Relaxed structures from a DFT study of Fe on Si's site at the 90° Shockley partial in Si (Fd-3m)

They can include metastable forms and reference structures, such as a clean host or a free molecule. Learned potentials proposed many of the starting structures, and made any amorphous part.

The defect in the dipole's cell (FeSi575, charge +2, net moment 2 μB), relaxed in r2SCAN:
576
Lattice="18.8602 -18.9094 0.0129 21.0645 18.9094 -0.0214 0 0 15.3992" pbc="T T T"
Si 21.82 -15.349 0.013
Si 21.728 -12.988 0.01
Si 17.271 -12.212 0.008
Si 23.916 -12.16 0.011
Si 10.544 -9.873 0.012
Si 17.254 -9.844 0.009
Si 23.897 -9.815 0.012
Si 19.482 -9.055 0.01
Si 19.524 -6.691 0.015
Si 26.134 -6.695 0.013
Si 8.265 -5.884 0.007
Si 15.071 -5.902 0.007
Si 21.754 -5.899 0.014
Si 28.345 -5.941 0.034
Si 15.175 -3.534 0.009
Si 21.872 -3.539 0.021
Si 3.682 -2.758 0.01
Si 17.45 -2.761 0.013
Si 24.107 -2.743 0.018
Si 17.752 -0.409 0.023
Si 24.397 -0.394 0.01
Si 1.067 0.394 0.005
Si 19.993 0.394 0.011
Si 20.264 2.747 0.017
Si 26.972 2.727 0.026
Si 7.335 2.791 0
Si 13.744 2.89 0.02
Si 22.51 3.543 0.022
Si 15.955 3.598 0.012
Si 29.34 5.839 0.033
Si 16.017 5.934 0.009
Si 22.621 5.905 0.013
Si 31.59 6.632 -0.006
Si 18.229 6.703 0.006
Si 24.862 6.683 0.019
Si 11.641 9.066 -0.012
Si 18.253 9.051 0.001
Si 24.896 9.05 0.006
Si 13.845 9.836 0.007
Si 20.461 9.844 -0.003
Si 27.131 9.829 0.012
Si 13.82 12.175 0.025
Si 20.426 12.203 -0.015
Si 27.108 12.205 -0.004
Si 22.636 12.993 -0.013
Si 28.407 -3.603 0.065
Si 30.609 -2.867 0.131
Si 3.335 -0.399 0.067
Si 7.627 0.427 0.069
Si 29.276 3.448 0.066
Si 13.355 0.607 0.269
Si 31.018 -0.604 0.651
Si 11.137 0.612 1.258
Si 33.261 -0.596 1.612
Si 11.725 -3.428 1.807
Si 37.654 0.394 1.847
Si 10.575 2.864 1.761
Si 16.292 -16.152 1.915
Si 18.502 -15.352 1.927
Si 18.405 -12.992 1.93
Si 25.017 -12.958 1.922
Si 13.882 -12.262 1.93
Si 20.617 -12.202 1.932
Si 13.887 -9.868 1.925
Si 20.591 -9.842 1.934
Si 27.185 -9.819 1.911
Si 16.127 -9.067 1.936
Si 29.406 -9.1 1.929
Si 9.431 -9.043 1.94
Si 22.801 -9.043 1.937
Si 29.406 -6.782 1.94
Si 16.169 -6.689 1.942
Si 22.836 -6.689 1.941
Si 9.439 -6.639 1.927
Si 18.417 -5.91 1.941
Si 25.051 -5.907 1.936
Si 11.691 -5.827 1.868
Si 25.147 -3.554 1.949
Si 4.836 -3.535 1.94
Si 18.529 -3.544 1.95
Si 33.739 -2.879 1.893
Si 20.781 -2.752 1.944
Si 14.064 -2.705 1.913
Si 21.036 -0.396 1.95
Si 23.291 0.402 1.929
Si 16.971 2.749 1.943
Si 4.066 2.761 1.927
Si 32.703 3.377 1.917
Si 19.196 3.538 1.945
Si 6.222 3.607 1.903
Si 12.711 3.726 1.923
Si 32.705 5.794 1.913
Si 19.302 5.896 1.934
Si 25.977 5.888 1.947
Si 12.732 6.034 1.931
Si 14.948 6.736 1.929
Si 21.525 6.693 1.937
Si 8.338 6.767 1.864
Si 28.265 9.037 1.941
Si 14.953 9.067 1.929
Si 21.561 9.056 1.926
Si 17.158 9.836 1.924
Si 23.785 9.846 1.928
Si 17.123 12.18 1.915
Si 23.761 12.213 1.917
Si 19.313 12.988 1.906
Si 25.986 13.006 1.922
Si 19.209 15.344 1.89
Si 21.397 16.145 1.897
Si 21.043 18.501 1.886
Si 31.6 -6.018 2.001
Si 27.359 -2.78 1.976
Si 7.062 -2.707 1.952
Si 14.537 -0.376 2.017
Si 27.562 -0.417 1.966
Si 4.469 0.412 1.988
Si 16.759 0.393 1.974
Si 30.353 2.639 2.029
Si 23.605 2.752 1.951
Si 25.885 3.518 1.965
Si 28.239 6.642 1.971
Si 31.581 -3.697 2.059
Si 6.784 -0.342 2.102
Si 29.759 0.336 2.349
Si 11.239 -0.344 3.467
Si 34.245 0.339 3.614
Si 36.553 -0.416 3.742
Si 9.465 3.68 3.696
Si 15.052 -13.012 3.849
Si 26.087 -9.07 3.843
Si 12.775 -9.034 3.844
Si 12.796 -6.634 3.824
Si 34.814 -3.604 3.842
Si 10.665 -2.652 3.755
Si 1.076 0.401 3.814
Si 33.971 2.702 3.807
Si 13.684 2.78 3.832
Si 36.195 3.529 3.818
Si 9.444 6.005 3.767
Si 31.602 6.634 3.85
Si 18.244 9.029 3.845
Si 20.45 9.835 3.847
Si 20.419 12.195 3.833
Si 27.151 12.254 3.846
Si 16.024 12.958 3.839
Si 22.627 12.986 3.836
Si 22.52 15.346 3.823
Si 18.109 16.147 3.811
Si 19.627 -16.146 3.853
Si 21.821 -15.347 3.861
Si 21.721 -12.992 3.858
Si 17.277 -12.217 3.855
Si 23.918 -12.197 3.857
Si 10.546 -9.872 3.86
Si 23.885 -9.85 3.859
Si 17.257 -9.849 3.857
Si 19.483 -9.062 3.859
Si 19.523 -6.699 3.863
Si 26.094 -6.742 3.86
Si 28.31 -6.04 3.858
Si 15.058 -5.874 3.866
Si 21.747 -5.904 3.865
Si 8.328 -5.805 3.862
Si 28.33 -3.733 3.876
Si 15.136 -3.496 3.876
Si 21.857 -3.546 3.87
Si 8.315 -3.389 3.851
Si 3.659 -2.765 3.852
Si 24.082 -2.756 3.871
Si 17.431 -2.747 3.878
Si 3.315 -0.405 3.852
Si 17.73 -0.396 3.943
Si 24.293 -0.399 3.877
Si 13.437 0.421 3.91
Si 19.997 0.393 3.91
Si 26.505 0.375 3.868
Si 20.272 2.747 3.874
Si 26.978 2.706 3.906
Si 7.288 2.892 3.855
Si 15.903 3.545 3.86
Si 22.517 3.543 3.876
Si 29.35 5.826 3.918
Si 15.994 5.899 3.855
Si 22.629 5.909 3.864
Si 18.211 6.677 3.856
Si 24.872 6.694 3.867
Si 11.641 6.767 3.854
Si 11.639 9.086 3.86
Si 24.912 9.068 3.854
Si 13.861 9.804 3.865
Si 27.153 9.861 3.861
Si 13.85 12.125 3.884
Si 30.467 -2.875 3.99
Si 29.312 3.429 3.981
Si 7.697 0.601 4.118
Si 29.894 -0.634 4.52
Si 9.902 0.603 5.123
Si 27.713 -0.612 5.594
Si 10.44 2.848 5.629
Si 11.716 -3.437 5.741
Si 33.711 -2.794 5.746
Si 33.431 -0.429 5.651
Si 37.688 0.396 5.666
Si 8.351 6.746 5.717
Si 17.13 12.154 5.748
Si 19.221 15.345 5.736
Si 21.41 16.148 5.747
Si 21.091 18.511 5.72
Si 16.286 -16.154 5.768
Si 18.497 -15.359 5.78
Si 18.401 -12.997 5.784
Si 25.014 -12.945 5.797
Si 13.934 -12.208 5.776
Si 20.613 -12.21 5.786
Si 13.913 -9.831 5.768
Si 20.583 -9.85 5.788
Si 27.191 -9.829 5.765
Si 22.792 -9.06 5.784
Si 29.4 -9.068 5.794
Si 9.432 -9.049 5.788
Si 16.148 -9.05 5.781
Si 16.185 -6.681 5.782
Si 22.82 -6.71 5.792
Si 29.401 -6.746 5.802
Si 9.438 -6.647 5.784
Si 31.612 -6.017 5.812
Si 18.43 -5.906 5.789
Si 25.031 -5.941 5.786
Si 11.686 -5.834 5.764
Si 31.592 -3.698 5.843
Si 25.098 -3.604 5.799
Si 4.818 -3.546 5.772
Si 18.544 -3.545 5.794
Si 27.307 -2.896 5.787
Si 20.795 -2.75 5.8
Si 7.031 -2.707 5.766
Si 14.027 -2.699 5.825
Si 21.086 -0.399 5.828
Si 4.302 0.405 5.809
Si 23.328 0.402 5.834
Si 16.955 2.746 5.794
Si 4.065 2.772 5.777
Si 23.608 2.755 5.807
Si 19.189 3.531 5.793
Si 25.88 3.528 5.814
Si 32.852 3.508 5.771
Si 6.228 3.627 5.798
Si 12.655 3.579 5.759
Si 12.699 5.925 5.767
Si 19.298 5.892 5.784
Si 25.976 5.895 5.798
Si 32.779 5.881 5.768
Si 14.917 6.68 5.78
Si 21.523 6.687 5.786
Si 28.233 6.655 5.822
Si 14.944 9.017 5.783
Si 28.262 9.045 5.792
Si 21.559 9.051 5.774
Si 17.15 9.809 5.765
Si 23.783 9.839 5.776
Si 23.754 12.206 5.763
Si 19.315 12.985 5.754
Si 25.976 12.998 5.765
Si 6.516 -0.374 5.877
Si 16.601 0.401 5.868
Si 30.63 2.681 5.877
Si 14.275 -0.338 5.958
Si 31.256 0.377 6.087
Si 9.808 -0.376 7.31
Si 34.523 0.376 7.547
Si 34.828 -3.642 7.635
Si 10.413 -2.683 7.597
Si 36.725 -0.412 7.625
Si 26.85 0.328 7.643
Si 9.46 3.674 7.589
Si 9.435 5.998 7.646
Si 19.623 -16.148 7.71
Si 21.818 -15.35 7.715
Si 15.064 -12.996 7.707
Si 21.727 -12.989 7.713
Si 17.285 -12.203 7.712
Si 23.916 -12.161 7.713
Si 10.55 -9.867 7.714
Si 17.261 -9.835 7.712
Si 23.897 -9.816 7.713
Si 12.786 -9.055 7.696
Si 19.487 -9.051 7.714
Si 26.106 -9.035 7.69
Si 12.819 -6.669 7.676
Si 19.528 -6.686 7.72
Si 26.134 -6.694 7.71
Si 8.264 -5.884 7.707
Si 15.076 -5.898 7.71
Si 21.757 -5.896 7.72
Si 28.347 -5.931 7.724
Si 28.401 -3.589 7.738
Si 8.187 -3.51 7.695
Si 15.179 -3.531 7.713
Si 21.874 -3.534 7.73
Si 3.683 -2.755 7.711
Si 17.456 -2.757 7.72
Si 24.111 -2.744 7.727
Si 17.765 -0.407 7.738
Si 24.512 -0.405 7.699
Si 1.066 0.396 7.714
Si 20.014 0.391 7.74
Si 20.269 2.745 7.723
Si 27.042 2.692 7.698
Si 34.008 2.705 7.697
Si 7.331 2.79 7.7
Si 13.742 2.889 7.721
Si 22.515 3.539 7.728
Si 36.217 3.547 7.689
Si 15.951 3.599 7.714
Si 29.371 5.81 7.732
Si 16.016 5.935 7.711
Si 22.622 5.902 7.716
Si 31.609 6.64 7.696
Si 11.641 6.743 7.687
Si 18.227 6.703 7.705
Si 24.864 6.68 7.719
Si 24.896 9.049 7.706
Si 11.64 9.067 7.695
Si 18.253 9.051 7.696
Si 13.858 9.802 7.705
Si 20.459 9.846 7.696
Si 27.13 9.834 7.711
Si 13.847 12.128 7.714
Si 20.427 12.205 7.683
Si 27.106 12.209 7.696
Si 16.036 12.93 7.661
Si 22.636 12.996 7.688
Si 22.536 15.358 7.679
Si 18.119 16.133 7.656
Si 30.62 -2.878 7.793
Si 3.334 -0.397 7.772
Si 7.621 0.426 7.768
Si 29.354 3.399 7.766
Si 13.35 0.607 7.97
Si 31.161 -0.627 8.219
Si 11.132 0.612 8.957
Si 33.332 -0.637 9.277
Si 11.724 -3.428 9.507
Si 10.573 2.863 9.461
Si 16.3 -16.151 9.633
Si 18.507 -15.349 9.638
Si 18.409 -12.989 9.636
Si 25.018 -12.954 9.625
Si 13.891 -12.258 9.632
Si 20.621 -12.197 9.637
Si 13.892 -9.864 9.628
Si 20.597 -9.837 9.637
Si 27.187 -9.811 9.614
Si 16.132 -9.063 9.639
Si 29.402 -9.081 9.633
Si 9.433 -9.042 9.64
Si 22.808 -9.035 9.64
Si 29.405 -6.756 9.643
Si 16.174 -6.685 9.646
Si 22.85 -6.681 9.644
Si 9.439 -6.638 9.628
Si 18.423 -5.905 9.646
Si 25.067 -5.894 9.638
Si 11.691 -5.827 9.569
Si 4.834 -3.533 9.641
Si 33.775 -2.915 9.572
Si 14.062 -2.705 9.614
Si 23.413 0.386 9.644
Si 37.683 0.397 9.592
Si 23.636 2.743 9.641
Si 4.067 2.763 9.63
Si 16.969 2.751 9.644
Si 32.73 3.382 9.62
Si 19.194 3.541 9.644
Si 25.919 3.493 9.636
Si 6.222 3.61 9.604
Si 12.708 3.726 9.624
Si 32.718 5.798 9.615
Si 19.3 5.899 9.634
Si 25.991 5.871 9.633
Si 12.731 6.033 9.633
Si 14.948 6.733 9.635
Si 21.523 6.695 9.635
Si 8.339 6.773 9.566
Si 28.267 9.035 9.631
Si 14.955 9.061 9.639
Si 21.56 9.058 9.626
Si 17.158 9.834 9.619
Si 23.784 9.847 9.626
Si 17.125 12.176 9.603
Si 23.759 12.214 9.617
Si 19.316 12.984 9.608
Si 25.984 13.008 9.622
Si 19.214 15.337 9.588
Si 21.4 16.144 9.601
Si 21.062 18.502 9.613
Si 31.619 -6.061 9.67
Si 31.622 -3.752 9.692
Si 18.541 -3.538 9.657
Si 25.172 -3.541 9.652
Si 27.388 -2.762 9.667
Si 7.06 -2.707 9.652
Si 20.799 -2.747 9.656
Si 14.533 -0.376 9.717
Si 21.113 -0.397 9.661
Si 27.757 -0.429 9.694
Si 4.468 0.414 9.693
Si 16.752 0.396 9.675
Si 30.42 2.576 9.748
Si 28.248 6.639 9.651
Si 6.783 -0.341 9.803
Si 30.02 0.196 10.041
Si 11.235 -0.345 11.165
Si 34.18 0.298 11.327
Si 9.466 3.682 11.396
Si 12.773 -9.036 11.544
Si 26.111 -9.028 11.545
Si 12.795 -6.636 11.525
Si 34.828 -3.644 11.528
Si 10.663 -2.652 11.454
Si 36.524 -0.439 11.454
Si 1.086 0.404 11.535
Si 33.943 2.667 11.523
Si 13.683 2.779 11.531
Si 36.175 3.511 11.529
Si 9.445 6.007 11.467
Si 31.599 6.631 11.545
Si 18.241 9.034 11.546
Si 24.914 9.063 11.546
Si 20.449 9.834 11.549
Si 20.417 12.194 11.537
Si 27.151 12.253 11.542
Si 16.029 12.931 11.535
Si 22.626 12.984 11.539
Si 22.517 15.343 11.528
Si 18.111 16.133 11.51
Si 19.635 -16.142 11.56
Si 21.827 -15.338 11.565
Si 15.041 -13.028 11.554
Si 21.732 -12.98 11.561
Si 17.269 -12.223 11.559
Si 23.929 -12.177 11.559
Si 10.547 -9.874 11.56
Si 17.257 -9.853 11.559
Si 23.907 -9.824 11.56
Si 19.485 -9.059 11.561
Si 19.534 -6.694 11.565
Si 26.141 -6.684 11.562
Si 15.057 -5.874 11.566
Si 21.763 -5.893 11.568
Si 28.358 -5.935 11.566
Si 8.326 -5.805 11.561
Si 28.428 -3.59 11.584
Si 15.135 -3.497 11.575
Si 21.892 -3.534 11.577
Si 8.314 -3.39 11.551
Si 3.657 -2.766 11.556
Si 30.601 -2.775 11.559
Si 17.43 -2.746 11.576
Si 24.129 -2.736 11.582
Si 3.322 -0.405 11.563
Si 17.735 -0.396 11.633
Si 24.457 -0.391 11.609
Si 13.432 0.421 11.608
Si 20.008 0.393 11.59
Si 26.743 0.37 11.642
Si 20.278 2.748 11.566
Si 27 2.722 11.596
Si 7.29 2.892 11.555
Si 29.304 3.444 11.643
Si 15.901 3.548 11.562
Si 22.527 3.54 11.559
Si 29.351 5.834 11.595
Si 15.993 5.901 11.561
Si 22.632 5.906 11.556
Si 18.209 6.681 11.556
Si 24.877 6.687 11.552
Si 11.64 6.771 11.553
Si 11.637 9.091 11.559
Si 13.857 9.811 11.571
Si 27.153 9.86 11.552
Si 13.841 12.135 11.59
Si 7.698 0.602 11.819
Fe 31.324 -0.569 11.928
Si 9.903 0.603 12.823
Si 33.265 -0.551 13.324
Si 10.442 2.848 13.328
Si 11.714 -3.438 13.44
Si 33.755 -2.85 13.448
Si 37.654 0.385 13.371
Si 8.355 6.753 13.415
Si 19.211 15.341 13.445
Si 21.072 18.506 13.424
Si 16.278 -16.161 13.47
Si 18.492 -15.359 13.482
Si 18.402 -12.995 13.484
Si 25.018 -12.94 13.496
Si 13.894 -12.249 13.476
Si 20.616 -12.201 13.485
Si 13.894 -9.86 13.466
Si 20.596 -9.838 13.487
Si 27.196 -9.82 13.463
Si 16.133 -9.067 13.48
Si 29.401 -9.054 13.489
Si 9.429 -9.049 13.485
Si 22.809 -9.035 13.483
Si 16.177 -6.693 13.48
Si 22.855 -6.677 13.491
Si 29.401 -6.727 13.502
Si 9.437 -6.648 13.482
Si 31.593 -5.964 13.505
Si 18.424 -5.913 13.485
Si 25.075 -5.883 13.488
Si 11.684 -5.835 13.462
Si 4.82 -3.55 13.472
Si 31.586 -3.62 13.528
Si 18.543 -3.55 13.489
Si 25.197 -3.529 13.505
Si 20.795 -2.751 13.492
Si 27.432 -2.758 13.524
Si 7.032 -2.708 13.466
Si 14.023 -2.7 13.522
Si 21.086 -0.399 13.502
Si 4.313 0.408 13.513
Si 23.328 0.405 13.495
Si 16.957 2.745 13.49
Si 4.071 2.774 13.477
Si 23.604 2.758 13.497
Si 32.746 3.412 13.469
Si 19.191 3.533 13.485
Si 25.872 3.537 13.5
Si 6.232 3.632 13.498
Si 12.656 3.58 13.457
Si 32.726 5.815 13.466
Si 12.7 5.925 13.464
Si 19.299 5.894 13.481
Si 25.97 5.901 13.49
Si 14.915 6.689 13.484
Si 21.525 6.686 13.48
Si 28.227 6.662 13.505
Si 14.937 9.03 13.492
Si 21.56 9.049 13.472
Si 28.259 9.048 13.483
Si 17.147 9.809 13.47
Si 23.785 9.834 13.472
Si 17.124 12.152 13.458
Si 23.755 12.201 13.462
Si 19.31 12.981 13.458
Si 25.978 12.993 13.465
Si 21.401 16.145 13.451
Si 6.523 -0.375 13.579
Si 27.922 -0.442 13.556
Si 16.596 0.401 13.555
Si 30.461 2.618 13.569
Si 14.272 -0.339 13.652
Si 30.348 0.223 13.868
Si 9.813 -0.376 15.011
Si 34.365 0.351 15.201
Si 10.414 -2.683 15.296
Si 36.62 -0.42 15.296
Si 9.462 3.675 15.287
Si 9.437 5.999 15.342
Si 19.626 -16.15 15.405
Si 15.045 -13.011 15.402
Si 12.779 -9.061 15.393
Si 26.105 -9.035 15.388
Si 12.815 -6.674 15.373
Si 34.817 -3.653 15.373
Si 8.188 -3.511 15.394
Si 26.669 0.377 15.379
Si 33.958 2.69 15.382
Si 36.183 3.53 15.38
Si 11.643 6.742 15.382
Si 16.027 12.925 15.378
Si 22.535 15.355 15.377
Si 18.101 16.135 15.363
